Relaxed structures: amorphous SiO2/HfO2 with an oxide layer of 50% Ac and 50% Be

Each slab has the added oxide between SiO2 below and HfO2 above. Learned potentials melted, quenched and relaxed it. DFT then relaxed only its middle, for up to 12 steps.

A slab (Ac4Be4Hf24O106Si24), relaxed in r2SCAN:
162
Lattice="10.5 0 0 0 10.5 0 0 0 29" pbc="T T F"
O 6.974 1.133 5.374
O 1.548 0.157 5.598
O 4.211 0.313 5.554
O 9.504 0.503 5.564
O 8.792 3.213 5.564
Si 8.408 1.641 5.962
O 10.424 8.464 6.091
Si 5.689 0.572 6.224
O 9.564 5.928 6.212
Si 2.854 0.858 6.27
O 3.076 2.492 6.345
Si 0.152 10.073 6.257
Si 8.686 4.574 6.509
O 7.142 5.053 6.49
O 6.045 9.573 6.719
Si 9.586 7.378 6.989
O 4.683 4.481 7.107
O 8.088 7.968 7.088
O 5.433 1.809 7.261
Si 4.251 2.934 7.407
O 8.391 1.663 7.597
Si 5.97 5.375 7.554
O 5.741 6.997 7.633
Si 6.633 8.383 7.631
O 2.651 0.529 7.88
O 0.504 2.255 7.935
O 0.215 10.229 7.893
O 9.149 4.119 8.003
Si 9.465 2.589 8.399
Si 1.196 0.878 8.514
O 10.138 7.206 8.522
O 3.826 2.789 8.946
O 6.43 4.784 8.99
O 6.766 9.087 9.073
O 1.964 8.189 9.618
O 8.972 2.27 9.931
Si 0.533 7.412 9.859
O 4.416 9.435 9.895
O 1.271 0.789 10.114
Si 5.981 9.78 10.288
O 6.593 0.802 10.378
Si 3.309 3.144 10.416
O 0.789 5.922 10.405
O 1.728 3.523 10.489
Si 6.826 4.858 10.529
Si 3.207 8.592 10.61
Si 7.668 1.952 10.886
O 8.34 5.341 10.858
O 4.11 4.383 11.046
O 10.244 8.212 11.036
O 6.713 3.305 11.052
O 5.929 5.998 11.212
O 3.494 1.746 11.254
O 3.669 7.207 11.306
Si 2.211 0.728 11.434
Si 1.139 4.731 11.426
O 2.674 9.694 11.7
Si 4.401 5.831 11.77
O 6.139 9.131 11.758
O 10.234 4.212 12.143
O 8.137 1.683 12.395
Si 8.94 5.174 12.355
O 2.153 5.151 12.556
Si 9.855 8.2 12.613
O 1.458 1.225 12.769
O 8.527 9.112 12.788
O 9.29 6.667 13.009
Si 6.952 8.928 13.146
O 4.622 5.698 13.368
O 7.888 4.793 13.523
O 0.522 8.583 13.613
O 6.706 7.382 13.674
Ac 6.086 2.182 13.9
Be 2.306 0.978 14.039
Be 7.915 6.337 14.125
Ac 9.944 1.977 14.19
O 6.395 9.991 14.231
Be 5.432 6.647 14.259
O 3.566 1.697 14.497
Ac 2.764 4.531 14.782
O 0.289 4.094 14.919
O 1.662 0.199 15.198
O 7.938 1.484 15.177
O 2.617 6.841 15.291
Hf 1.462 8.423 15.435
O 8.735 9.116 15.617
O 7.989 6.514 15.72
O 5.201 6.493 15.776
O 3.591 8.977 15.895
O 6.137 3.635 15.965
O 10.453 6.932 15.976
Be 3.836 7.35 16.227
Hf 7.199 10.389 16.163
Hf 3.457 0.409 16.263
O 5.41 0.973 16.254
Si 9.04 7.675 16.313
Hf 10.441 4.656 16.792
Hf 6.492 5.316 16.858
O 1.874 4.554 16.997
O 9.985 2.71 17.155
O 1.084 8.928 17.326
O 6.496 9.08 17.546
O 3.493 2.166 17.567
O 7.413 1.421 17.833
Hf 5.632 2.457 17.805
O 3.61 7.033 17.815
O 8.296 5.035 17.904
O 9.006 8.03 17.889
O 5.387 4.481 18.272
O 3.485 10.227 18.324
Hf 9.35 1.614 18.66
O 0.27 5.33 18.861
O 0.691 0.523 18.995
Hf 0.103 9.105 18.996
Ac 2.808 4.977 19.106
Hf 3.527 8.446 19.099
Hf 7.321 8.705 19.247
O 8.74 10.144 19.296
Hf 3.006 1.415 19.386
O 4.892 2.131 19.719
Hf 9.113 5.154 19.731
O 1.784 2.82 19.889
O 8.789 3.032 19.862
O 1.682 7.998 19.853
O 5.323 8.072 19.867
O 8.508 7.172 19.998
O 3.376 4.047 21.513
O 6.887 4.045 21.516
O 10.384 4.046 21.516
O 3.379 9.294 21.508
O 6.888 9.294 21.51
O 10.382 9.295 21.509
O 3.378 1.518 21.708
O 6.884 1.517 21.705
O 10.38 1.518 21.71
O 3.382 6.766 21.708
O 6.88 6.765 21.704
O 10.379 6.766 21.709
Hf 1.629 2.634 21.999
Hf 5.131 2.631 21.992
Hf 8.632 2.635 21.997
Hf 1.63 7.881 21.99
Hf 5.132 7.881 21.993
Hf 8.631 7.883 21.991
Hf 3.379 0.042 23.095
Hf 6.883 0.046 23.095
Hf 10.38 0.043 23.096
Hf 3.379 5.295 23.1
Hf 6.88 5.297 23.099
Hf 10.38 5.296 23.102
O 1.629 1.189 23.525
O 5.131 1.19 23.517
O 8.63 1.192 23.524
O 1.632 3.999 23.476
O 5.127 4 23.463
O 8.635 4 23.474
O 1.629 6.442 23.523
O 5.132 6.443 23.526
O 8.627 6.444 23.522
O 1.633 9.246 23.465
O 5.132 9.249 23.463
O 8.634 9.249 23.466

A slab (Ac4Be4Hf24O106Si24), relaxed in r2SCAN:
162
Lattice="10.5 0 0 0 10.5 0 0 0 29" pbc="T T F"
O 3.003 5.303 5.342
O 2.218 7.992 5.376
O 0.328 6.162 5.575
O 0.389 10.054 5.613
O 3.007 0.001 5.905
O 3.948 2.685 5.896
Si 1.937 6.441 5.88
O 8.006 0.011 6.034
O 5.602 4.932 6.122
O 9.13 8.247 6.101
Si 1.809 9.397 6.138
Si 4.059 4.326 6.188
O 8.254 5.712 6.34
Si 9.46 9.825 6.396
Si 9.542 6.713 6.453
Si 3.913 1.186 6.615
O 5.473 0.71 6.771
Si 6.841 5.403 7.12
Si 6.946 0.243 7.277
O 2.064 6.485 7.506
O 3.537 4.511 7.669
O 1.465 8.93 7.701
O 6.519 6.773 7.943
O 9.767 10.467 7.886
O 10.076 6.903 7.98
O 3.166 1.264 8.06
O 6.835 9.361 8.147
O 7.665 1.368 8.228
O 7.048 4.171 8.175
Si 1.074 7.456 8.341
Si 9.141 1.09 8.903
O 1.323 3.964 8.96
Si 6.793 7.977 9.002
O 10.055 2.446 9.138
Si 2.764 4.633 9.089
Si 3.202 1.709 9.599
Si 7.142 3.97 9.815
O 8.197 7.565 9.767
O 1.353 7.883 9.841
O 3.455 3.395 10.013
Si 0.75 2.887 10.062
O 1.738 1.565 10.21
O 2.636 5.784 10.199
O 5.702 8.208 10.157
O 8.897 0.394 10.34
O 4.574 1.473 10.409
O 7.364 2.481 10.435
O 8.226 5.002 10.386
O 5.674 4.208 10.496
Si 8.811 6.461 10.824
O 10.428 6.232 10.975
Si 1.486 6.731 10.959
Si 4.793 2.986 11.117
Si 7.706 1.066 11.217
O 6.452 0.05 11.282
O 0.378 3.471 11.47
Si 5.52 9.195 11.463
O 3.96 9.29 11.72
O 8.314 6.885 12.285
O 2.11 7.252 12.323
O 8.214 1.572 12.639
O 4.853 2.847 12.684
Be 3.039 8.523 12.663
O 6.245 8.569 12.787
Si 0.644 3.413 13.118
O 6.068 5.976 13.339
Si 7.055 7.221 13.296
O 2.131 3.926 13.383
O 0.26 1.874 13.534
O 10.014 4.348 13.807
O 9.444 10.052 13.801
Si 9.334 1.15 13.862
Be 4.557 1.917 14.04
O 3.658 0.705 14.131
O 3.056 8.59 14.199
Ac 7.185 4.013 14.386
Ac 3.223 5.76 14.486
O 7.741 7.748 14.649
O 8.452 1.717 15.08
O 5.67 2.127 15.113
Si 3.219 9.978 15.083
Ac 6.832 10.086 15.139
Be 10.183 4.89 15.248
Ac 10.134 8.21 15.211
O 4.977 4.93 15.72
O 8.754 5.149 15.807
O 1.059 5.497 15.765
O 1.764 10.1 15.858
O 4.461 9.752 16.151
O 8.8 9.619 16.359
Be 6.153 2.344 16.547
O 6.715 3.645 17.249
O 3.274 6.489 17.526
O 6.381 1.201 17.555
O 3.055 3.979 17.624
O 9.998 6.58 17.625
O 3.239 1.265 17.742
O 10.237 3.991 17.711
Hf 4.918 5.064 17.68
O 6.672 6.284 17.746
Hf 1.47 0.174 17.813
O 10.157 1.223 17.791
Hf 8.421 5.095 17.811
Hf 1.411 5.151 17.831
O 6.664 9.269 17.829
Hf 8.646 10.228 18.206
Hf 4.786 10.261 18.165
O 0.075 9.242 18.333
O 2.816 9.29 18.445
Hf 6.661 2.456 19.23
Hf 3.153 2.615 19.236
Hf 10.187 2.613 19.247
O 4.992 3.618 19.232
Hf 6.665 7.694 19.212
O 8.334 3.624 19.314
Hf 3.314 7.546 19.256
Hf 10.05 7.583 19.308
O 1.424 3.744 19.501
O 4.952 8.771 19.538
O 1.428 6.549 19.566
O 8.409 8.783 19.575
O 8.321 1.115 19.71
O 1.446 1.171 19.696
O 4.914 6.281 19.661
O 8.432 6.28 19.683
O 4.944 1.094 19.75
O 3.165 2.249 21.382
O 6.662 2.25 21.379
O 10.163 2.252 21.379
O 3.165 7.497 21.366
O 6.668 7.5 21.365
O 10.172 7.497 21.363
O 3.168 4.968 21.565
O 6.667 4.971 21.558
O 10.167 4.97 21.563
O 3.166 10.222 21.57
O 6.665 10.224 21.574
O 10.168 10.224 21.567
Hf 1.418 6.085 21.846
Hf 4.917 6.087 21.844
Hf 8.417 6.088 21.844
Hf 1.417 0.838 21.861
Hf 4.916 0.839 21.866
Hf 8.417 0.839 21.863
Hf 3.167 3.503 22.964
Hf 6.666 3.506 22.959
Hf 10.165 3.504 22.961
Hf 3.166 8.746 22.954
Hf 6.667 8.748 22.955
Hf 10.168 8.747 22.951
O 1.412 2.204 23.336
O 4.918 2.208 23.339
O 8.414 2.209 23.335
O 1.416 7.449 23.322
O 4.92 7.454 23.317
O 8.419 7.455 23.317
O 1.417 4.647 23.379
O 4.918 4.652 23.38
O 8.414 4.653 23.378
O 1.417 9.891 23.383
O 4.913 9.895 23.389
O 8.42 9.896 23.384

A slab (Ac4Be4Hf24O106Si24), relaxed in r2SCAN:
162
Lattice="10.5 0 0 0 10.5 0 0 0 29" pbc="T T F"
O 2.867 2.865 5.525
O 5.545 3.432 5.491
O 0.218 3.483 5.486
O 0.972 0.906 5.623
O 7.656 1.917 5.56
O 0.403 8.743 5.68
O 8.999 10.304 5.679
O 10.279 6.094 5.797
O 8.203 4.44 5.896
Si 1.363 2.436 6.013
Si 7.058 3.302 6.108
Si 9.795 4.607 6.247
O 2.228 7.192 6.209
Si 0.024 10.211 6.201
Si 7.805 0.562 6.425
Si 4.264 2.882 6.371
Si 0.621 7.326 6.42
O 6.435 10.212 6.42
O 4.045 9.175 6.67
O 4.459 1.349 6.899
Si 3.308 7.849 7.218
Si 5.028 10.358 7.203
O 4.31 6.599 7.508
O 1.403 2.57 7.635
O 4.238 3.925 7.628
O 6.815 3.069 7.679
O 0.079 10.281 7.839
O 10.083 4.404 7.858
O 8.265 0.832 7.97
O 2.075 5.135 8.04
O 0.199 7.421 8.004
Si 3.682 5.298 8.262
Si 1.043 3.939 8.435
O 2.537 8.238 8.607
O 5.268 10.115 8.782
Si 9.358 0.05 8.891
Si 6.612 3.352 9.25
Si 1.194 7.653 9.296
O 6.972 4.914 9.369
O 8.39 9.345 9.379
O 5.157 2.791 9.781
O 4.101 5.56 9.802
O 1.04 3.708 10.034
O 6.828 7.38 10.05
O 10.057 0.755 10.167
O 7.639 2.615 10.305
O 0.216 8.42 10.335
Si 4.821 9.689 10.287
O 1.917 6.662 10.388
Si 7.501 5.963 10.477
O 9.138 6.256 10.492
O 4.115 8.274 10.552
Si 7.473 8.769 10.566
O 3.935 0.471 10.768
Si 3.527 6.741 10.807
Si 4.418 2.004 10.998
O 6.263 9.707 11.066
Si 9.765 7.531 11.312
O 3.061 2.791 11.438
Si 1.514 3.325 11.535
Si 10.133 0.807 11.808
Si 7.403 2.124 11.819
O 8.502 8.445 11.794
O 7.092 5.511 11.933
O 5.761 1.733 12.008
O 8.537 1.063 12.21
O 0.498 2.2 12.165
O 3.818 6.374 12.306
O 1.36 4.559 12.622
O 0.029 7.041 12.643
O 0.235 10.125 12.662
O 7.314 3.153 13.086
Be 7.257 4.708 13.149
Si 0.657 5.791 13.504
Be 5.832 2.408 13.553
O 4.554 3.322 13.661
O 9.863 5.126 14.267
Ac 4.067 5.625 14.476
O 1.692 6.524 14.481
O 7.161 5.35 14.558
O 5.89 1.445 14.837
Be 8.606 5.988 14.786
Ac 0.255 9.026 14.828
O 9.794 0.686 15.237
Ac 0.284 2.774 15.313
Hf 4.199 2.38 15.404
O 8.766 7.369 15.467
O 2.694 0.918 15.572
Be 6.724 4.215 15.555
O 2.632 3.874 15.696
O 7.868 3.392 16.123
O 5.323 4.016 16.081
Ac 7.787 0.733 16.469
O 1.607 9.101 17.199
O 9.463 9.231 17.334
Hf 2.704 0.459 17.527
O 4.08 2.157 17.513
O 1.524 2.361 17.503
O 9.533 5.654 17.52
O 4.103 5.961 17.49
Hf 8.382 7.503 17.455
O 9.405 2.402 17.636
O 1.674 5.919 17.582
O 4.075 9.347 17.597
Hf 2.707 4.128 17.749
O 6.8 8.672 17.849
Hf 8.222 4.15 17.941
O 7.03 5.971 17.941
Hf 2.819 7.607 18.013
O 6.471 0.748 18.613
O 6.553 3.782 19.039
Hf 5.382 5.645 18.987
Hf 0.09 9.351 19.015
Hf 5.455 9.471 19.026
O 1.38 0.438 19.073
Hf 0.211 2.201 19.105
Hf 5.281 2.223 19.132
Hf 0.292 5.818 19.112
O 1.354 4.06 19.281
O 4.053 4.069 19.442
O 9.34 7.529 19.428
O 1.445 7.648 19.43
O 4.379 7.536 19.506
O 4.067 0.547 19.582
O 9.437 0.492 19.602
O 9.378 4.078 19.622
O 0.041 2.29 21.205
O 5.29 2.289 21.203
O 0.043 5.791 21.206
O 5.293 5.792 21.205
O 0.042 9.29 21.204
O 5.292 9.29 21.205
O 2.763 2.288 21.399
O 8.014 2.288 21.398
O 2.763 5.786 21.4
O 8.014 5.787 21.4
O 2.764 9.285 21.4
O 8.014 9.287 21.4
Hf 3.877 0.537 21.687
Hf 9.127 0.537 21.687
Hf 3.877 4.037 21.688
Hf 9.129 4.037 21.688
Hf 3.879 7.537 21.689
Hf 9.128 7.538 21.689
Hf 1.292 2.286 22.788
Hf 6.541 2.286 22.788
Hf 1.292 5.785 22.791
Hf 6.542 5.785 22.79
Hf 1.292 9.284 22.79
Hf 6.542 9.285 22.788
O 2.437 0.535 23.211
O 5.245 0.541 23.161
O 7.687 0.535 23.211
O 10.496 0.539 23.162
O 2.438 4.036 23.214
O 5.246 4.04 23.16
O 7.688 4.035 23.213
O 10.495 4.039 23.162
O 2.437 7.533 23.213
O 5.245 7.54 23.164
O 7.686 7.535 23.212
O 10.495 7.541 23.164

A slab (Ac4Be4Hf24O106Si24), relaxed in r2SCAN:
162
Lattice="10.5 0 0 0 10.5 0 0 0 29" pbc="T T F"
O 1.528 5.65 5.393
O 10.086 7.745 5.492
O 4.692 8.739 5.533
O 2.846 0.21 5.641
O 2.357 2.89 5.594
O 7.409 8.107 5.58
O 0.362 1.265 5.668
O 3.949 4.829 6.017
O 2.122 8.178 6.012
Si 2.369 4.428 6.147
Si 0.961 7.053 6.074
O 8.904 10.155 6.061
Si 1.901 1.433 6.156
Si 8.849 8.543 6.213
Si 3.306 9.261 6.24
O 8.444 2.309 6.293
O 6.804 4.389 6.306
Si 5.981 8.136 6.344
Si 9.491 1.085 6.513
Si 5.364 5.053 6.787
O 5.612 6.641 6.827
Si 8.04 3.655 7.117
O 9.398 4.539 7.368
O 1.598 4.3 7.603
O 0.579 6.617 7.591
O 6.166 9.104 7.651
O 1.927 1.31 7.788
O 8.875 8.168 7.787
O 3.611 9.394 7.839
O 9.86 1.13 8.1
Si 0.256 5.11 8.106
O 5.057 4.369 8.218
O 7.438 3.297 8.594
Si 4.966 9.235 8.73
Si 0.757 1.27 8.905
Si 7.921 8.641 8.974
Si 6.11 3.862 9.365
O 4.854 7.823 9.49
O 5.275 0.013 9.638
O 0.117 5.109 9.688
O 8.211 9.964 9.722
O 0.816 2.612 9.833
O 7.251 7.546 9.893
O 0.868 0.075 10.002
O 6.536 5.227 10.13
O 5.455 2.642 10.207
Si 5.619 6.603 10.364
O 4.195 5.7 10.56
Si 0.669 3.97 10.697
Si 5.315 1.15 10.847
O 2.007 4.496 11.406
Si 0.5 10.103 11.505
O 3.844 0.983 11.572
O 10.188 8.752 11.691
O 10.033 3.831 11.837
O 6.42 0.811 11.942
Si 3.388 5.22 11.866
O 5.778 7.21 11.915
Ac 7.654 9.262 12
O 10.142 0.744 12.401
O 1.889 9.873 12.366
O 3.125 6.712 12.64
Si 3.39 10.438 12.745
O 4.332 9.103 12.778
O 4.161 4.283 12.899
Si 4.534 7.503 12.989
Si 9.982 4.058 13.425
O 0.176 5.429 13.949
Si 10.15 1.237 13.955
O 8.475 3.997 13.995
O 0.343 2.725 14.052
Ac 0.743 8.049 14.098
O 8.812 8.926 14.093
O 3.401 0.65 14.154
O 5.12 7.058 14.383
O 8.61 1.382 14.633
Ac 4.406 2.702 14.582
O 0.443 0.225 14.93
Be 7.897 2.881 14.877
Be 10.268 5.384 15.458
O 6.651 3.228 15.726
Ac 6.729 6.235 15.715
Hf 8.412 9.955 15.721
Be 0.991 3.022 15.924
O 2.363 8.023 15.885
O 2.543 3.303 15.995
O 9.71 6.687 15.978
O 6.958 8.661 16.035
O 10.317 4.066 16.134
Be 0.932 0.479 16.429
O 9.972 9.118 16.609
O 0.58 1.88 17.012
Si 9.798 7.673 17.274
O 4.742 2.156 17.55
O 5.051 7.351 17.489
Hf 3.093 8.63 17.535
O 1.749 10.205 17.498
O 4.839 4.722 17.638
O 8.036 4.832 17.712
O 7.838 10.317 17.683
O 8.275 2.308 17.776
O 4.738 9.905 17.765
Hf 6.48 3.264 17.906
Hf 3.16 3.481 17.922
Hf 9.871 3.517 18.044
O 1.316 4.394 18.125
O 8.367 7.541 18.063
Hf 6.463 8.791 18.111
O 0.451 7.303 18.302
O 2.969 7.176 19.001
Hf 4.635 0.805 19.239
O 2.824 1.984 19.223
Hf 4.756 6.118 19.183
Hf 1.185 0.649 19.266
Hf 8.306 0.887 19.312
O 6.419 1.951 19.449
Hf 1.385 5.911 19.356
Hf 8.006 5.982 19.371
O 10.13 2.082 19.481
O 6.419 7.26 19.588
O 6.438 4.682 19.713
O 3.162 4.752 19.747
O 9.878 4.98 19.694
O 9.962 10.051 19.744
O 2.955 9.985 19.788
O 6.447 9.977 19.797
O 1.218 0.66 21.417
O 4.719 0.658 21.419
O 8.222 0.661 21.418
O 1.221 5.908 21.416
O 4.72 5.909 21.414
O 8.22 5.911 21.416
O 1.224 3.382 21.613
O 4.722 3.382 21.613
O 8.222 3.384 21.612
O 1.226 8.633 21.614
O 4.722 8.632 21.614
O 8.222 8.634 21.613
Hf 2.973 4.497 21.901
Hf 6.472 4.497 21.9
Hf 9.973 4.497 21.899
Hf 2.975 9.747 21.904
Hf 6.472 9.748 21.903
Hf 9.974 9.747 21.901
Hf 1.223 1.91 23.002
Hf 4.723 1.912 23.003
Hf 8.223 1.912 23.001
Hf 1.223 7.16 23.001
Hf 4.722 7.159 23.001
Hf 8.221 7.161 23
O 2.97 0.619 23.373
O 6.472 0.619 23.373
O 9.973 0.615 23.373
O 2.973 3.06 23.43
O 6.473 3.059 23.427
O 9.973 3.056 23.424
O 2.974 5.868 23.37
O 6.471 5.868 23.371
O 9.971 5.865 23.371
O 2.973 8.309 23.432
O 6.472 8.308 23.429
O 9.973 8.305 23.424

A slab (Ac4Be4Hf24O106Si24), relaxed in r2SCAN:
162
Lattice="10.5 0 0 0 10.5 0 0 0 29" pbc="T T F"
O 2.196 9.582 5.358
O 3.457 1.497 5.497
O 4.907 9.695 5.517
O 2.229 6.995 5.643
O 3.56 4.339 5.74
O 10.252 8.343 5.874
Si 3.481 10.419 5.928
Si 1.383 8.343 6.077
O 7.583 8.795 6.128
Si 3.714 2.834 6.427
Si 2.72 5.62 6.407
O 10.402 2.577 6.638
Si 6.082 9.27 6.593
O 9.355 0.16 6.713
O 1.267 4.969 6.728
Si 9.071 9.065 6.784
O 5.261 2.635 6.948
O 6.335 0.138 7.409
Si 0.986 3.529 7.402
Si 9.438 1.567 7.494
O 2.467 2.821 7.524
O 5.471 8.047 7.457
O 7.912 2.169 7.647
O 3.37 10.364 7.569
O 3.667 6.087 7.653
O 1.453 8.596 7.683
Si 6.341 1.71 7.764
O 9.073 8.654 8.373
Si 4.519 7.212 8.466
Si 2.511 9.425 8.587
O 0.241 3.894 8.775
O 10.253 1.353 8.888
O 9.43 6.233 9.114
O 3.45 8.221 9.177
O 5.892 1.636 9.353
O 5.413 6.735 9.701
Si 9.13 7.712 9.72
O 1.675 10.176 9.705
Si 10.381 5.081 9.826
O 5.781 9.484 9.861
Si 0.731 0.95 10.11
O 1.255 5.567 10.449
O 7.661 7.729 10.399
Si 5.589 0.477 10.459
O 1.873 2.09 10.459
Si 6.123 8.04 10.557
O 9.357 4.454 10.937
O 10.084 8.102 11.001
O 4.08 0.691 11.064
O 6.554 4.211 11.207
Ac 3.408 5.804 11.255
O 10.345 0.702 11.388
O 4.034 3.293 11.433
Si 3.117 1.957 11.483
O 6.598 0.534 11.721
Si 8.055 4.104 11.806
Be 5.503 3.354 11.883
O 5.366 7.979 11.939
O 8.338 2.433 12.026
Be 9.716 1.618 12.351
O 2.823 7.771 12.426
Be 4.11 8.599 12.549
Si 10.139 7.976 12.663
Si 7.154 1.544 12.853
O 2.506 1.795 12.988
O 5.972 2.608 13.199
O 0.436 6.696 13.244
O 8.562 7.852 13.167
O 8.102 4.777 13.258
O 0.149 9.293 13.519
O 4.091 5.641 13.636
O 10.399 2.079 13.683
O 8.047 0.884 13.977
O 4.073 9.205 13.953
Si 1.465 1.88 14.211
Hf 2.909 7.158 14.348
O 6.591 8.795 14.611
Ac 10.187 4.873 14.712
Si 7.976 7.988 14.66
Be 9.072 1.724 14.827
Ac 6.136 4.756 14.823
Si 5.107 9.026 15.168
O 1.682 0.654 15.28
O 1.562 3.093 15.28
O 7.958 6.529 15.44
O 1.845 5.845 15.478
Hf 0.288 9.577 15.456
O 8.416 3.042 15.568
O 4.628 7.531 15.717
O 1.769 8.315 15.662
O 8.914 8.754 15.725
O 9.798 0.958 16.091
O 5.028 10.32 16.18
O 3.654 2.204 16.886
Hf 1.591 1.972 17.071
O 10.213 5.808 17.13
Si 4.888 1.188 17.152
O 6.194 5.144 17.239
Hf 1.662 6.766 17.213
O 6.446 1.719 17.291
Hf 8.61 2.128 17.361
O 3.439 5.533 17.469
Hf 8.689 7.216 17.509
O 0.003 8.371 17.481
O 10.431 3.132 17.553
O 6.766 7.878 17.556
O 3.202 8.072 17.765
Hf 4.957 6.959 17.866
O 1.539 0.238 18.156
O 4.503 0.487 18.577
O 9.014 0.523 18.56
Ac 6.804 9.957 18.802
Hf 10.267 4.614 18.939
O 8.461 5.715 18.939
Hf 10.38 9.632 19.043
Hf 3.348 4.402 19.104
Hf 6.646 4.51 19.059
O 1.458 5.667 19.06
Hf 3.179 9.528 19.056
O 8.36 3.174 19.224
O 1.775 3.078 19.316
O 8.741 8.402 19.38
O 5.037 3.22 19.489
O 5.076 5.779 19.505
O 4.934 8.448 19.5
O 1.504 8.528 19.642
O 3.29 9.582 21.15
O 3.293 4.333 21.169
O 6.795 4.335 21.168
O 10.294 4.335 21.168
O 6.792 9.582 21.152
O 10.293 9.583 21.15
O 3.298 1.809 21.358
O 6.797 1.811 21.36
O 10.295 1.812 21.359
O 3.295 7.057 21.353
O 6.794 7.056 21.352
O 10.294 7.056 21.351
Hf 1.544 8.174 21.635
Hf 5.045 8.173 21.634
Hf 8.545 8.172 21.635
Hf 1.547 2.925 21.654
Hf 5.046 2.925 21.655
Hf 8.545 2.927 21.654
Hf 3.296 0.335 22.738
Hf 6.796 0.337 22.739
Hf 10.296 0.337 22.738
Hf 3.294 5.594 22.748
Hf 6.794 5.593 22.749
Hf 10.294 5.593 22.747
O 1.542 4.301 23.123
O 5.044 4.301 23.123
O 8.543 4.301 23.124
O 1.546 9.548 23.103
O 5.043 9.548 23.101
O 8.547 9.546 23.102
O 1.546 1.487 23.174
O 5.048 1.486 23.177
O 8.546 1.485 23.176
O 1.543 6.743 23.168
O 5.044 6.743 23.17
O 8.544 6.742 23.17

A slab (Ac4Be4Hf24O106Si24), relaxed in r2SCAN:
162
Lattice="10.5 0 0 0 10.5 0 0 0 28" pbc="T T F"
O 2.8 1.732 5.003
O 3.78 4.45 5.097
O 2.109 9.531 5.236
O 5.702 6.305 5.352
O 2.849 6.98 5.429
Si 4.111 5.93 5.747
Si 3.501 2.99 5.786
O 8.087 7.658 5.822
Si 2.239 0.499 5.934
O 0.204 7.961 6.134
Si 1.842 8.138 6.078
O 8.111 5.045 6.224
Si 7.133 6.383 6.224
O 4.866 2.257 6.276
O 9.102 10.183 6.339
O 0.777 1.049 6.361
O 8.94 2.442 6.649
Si 9.228 8.556 6.591
Si 9.775 1.052 6.948
O 2.535 3.349 7.05
O 3.264 0.193 7.215
Si 8.142 3.76 7.25
O 4.159 5.885 7.371
O 6.579 3.515 7.527
O 2.259 8.384 7.646
Si 5.511 2.351 7.75
O 6.653 6.576 7.766
O 4.837 8.443 7.78
Si 3.508 9.333 8.11
Si 5.133 6.892 8.215
O 8.918 8.432 8.182
O 6.283 1.079 8.396
O 9.939 0.973 8.568
Si 2.794 3.078 8.62
O 4.367 2.756 8.819
O 8.663 4.085 8.761
O 1.839 1.91 9.162
O 2.363 4.407 9.449
O 3.643 9.81 9.621
Si 0.504 1.223 9.768
O 5.02 6.635 9.812
Si 8.532 8.552 9.76
Si 6.889 0.833 9.884
O 7.766 10.019 9.914
Si 7.991 3.818 10.201
O 7.477 7.364 10.15
O 7.463 2.278 10.41
O 6.666 4.725 10.352
O 1.05 10.489 10.63
Si 6.391 6.324 10.686
O 10.154 2.128 10.791
O 9.716 8.387 10.774
O 5.598 0.698 10.885
Si 2.185 4.947 10.983
Si 4.379 10.1 11.034
O 1.694 6.416 11.315
O 8.982 4.245 11.427
O 3.649 4.755 11.692
O 1.202 3.911 11.79
O 4.819 8.804 11.773
O 3.328 0.564 11.873
Si 10.236 3.287 11.896
Si 1.764 10.485 12.105
Ac 4.783 2.881 12.319
O 6.254 6.328 12.266
O 1.793 8.987 12.649
Ac 3.53 7.157 12.79
Ac 10.063 7.989 12.999
O 1.103 0.997 13.107
O 8.674 9.92 13.19
O 9.959 2.949 13.458
Be 6.77 6.473 13.713
Be 0.508 1.943 14.049
O 5.908 3.885 14.155
O 3.373 3.542 14.421
O 8.122 6.234 14.475
O 5.621 7.146 14.48
O 6.234 9.902 14.459
Si 7.901 10.115 14.569
O 3.869 8.848 14.957
Ac 8.182 3.772 15.091
Be 4.711 4.193 15.061
O 1.633 7.183 15.098
Si 5.467 8.636 15.109
O 8.148 1.071 15.285
O 1.233 2.207 15.406
O 8.309 8.821 15.473
Be 2.795 8.01 15.626
Si 2.378 3.346 15.668
O 4.372 4.904 16.359
O 1.821 4.583 16.546
Hf 8.32 7.088 16.496
O 5.987 8.23 16.651
O 3.176 2.536 16.888
O 9.596 2.805 16.934
O 9.729 5.485 16.909
O 10.157 7.939 16.857
O 6.506 2.697 16.993
O 6.839 5.618 17.127
Hf 1.087 6.561 17.052
O 3.115 7.488 17.079
O 3.012 0.031 17.205
O 10.06 0.172 17.203
O 6.443 0.191 17.266
Hf 1.289 1.184 17.419
Hf 8.239 1.294 17.427
Hf 4.988 6.486 17.351
Hf 4.812 1.359 17.573
O 8.125 8.029 18.36
Hf 2.942 3.975 18.54
Hf 9.88 4.053 18.521
Hf 6.618 4.009 18.605
Hf 9.999 9.117 18.551
Hf 6.477 9.191 18.619
O 1.268 2.725 18.667
O 1.258 7.971 18.694
Hf 3.021 9.022 18.651
O 8.184 2.711 18.937
O 4.711 2.801 18.896
O 1.289 5.29 18.935
O 4.824 7.992 18.893
O 4.675 5.312 18.991
O 4.716 0.037 19.102
O 8.284 5.189 19.145
O 1.262 10.462 19.078
O 8.272 10.462 19.065
O 2.994 4.098 20.714
O 6.494 4.097 20.716
O 9.994 4.099 20.717
O 2.995 9.346 20.714
O 6.494 9.347 20.715
O 9.993 9.348 20.714
O 2.995 1.374 20.91
O 6.495 1.375 20.912
O 9.994 1.375 20.911
O 2.995 6.625 20.912
O 6.496 6.624 20.911
O 9.996 6.626 20.908
Hf 1.244 0.262 21.196
Hf 4.745 0.261 21.199
Hf 8.243 0.263 21.199
Hf 1.244 5.512 21.199
Hf 4.744 5.512 21.199
Hf 8.245 5.512 21.199
Hf 2.995 2.848 22.297
Hf 6.494 2.849 22.3
Hf 9.995 2.848 22.3
Hf 2.995 8.098 22.299
Hf 6.496 8.097 22.298
Hf 9.995 8.097 22.297
O 1.244 1.701 22.722
O 4.744 1.702 22.723
O 8.245 1.703 22.724
O 1.248 4.142 22.671
O 4.741 4.143 22.672
O 8.241 4.144 22.674
O 1.244 6.952 22.724
O 4.745 6.952 22.724
O 8.247 6.951 22.724
O 1.243 9.392 22.67
O 4.744 9.392 22.672
O 8.243 9.392 22.672
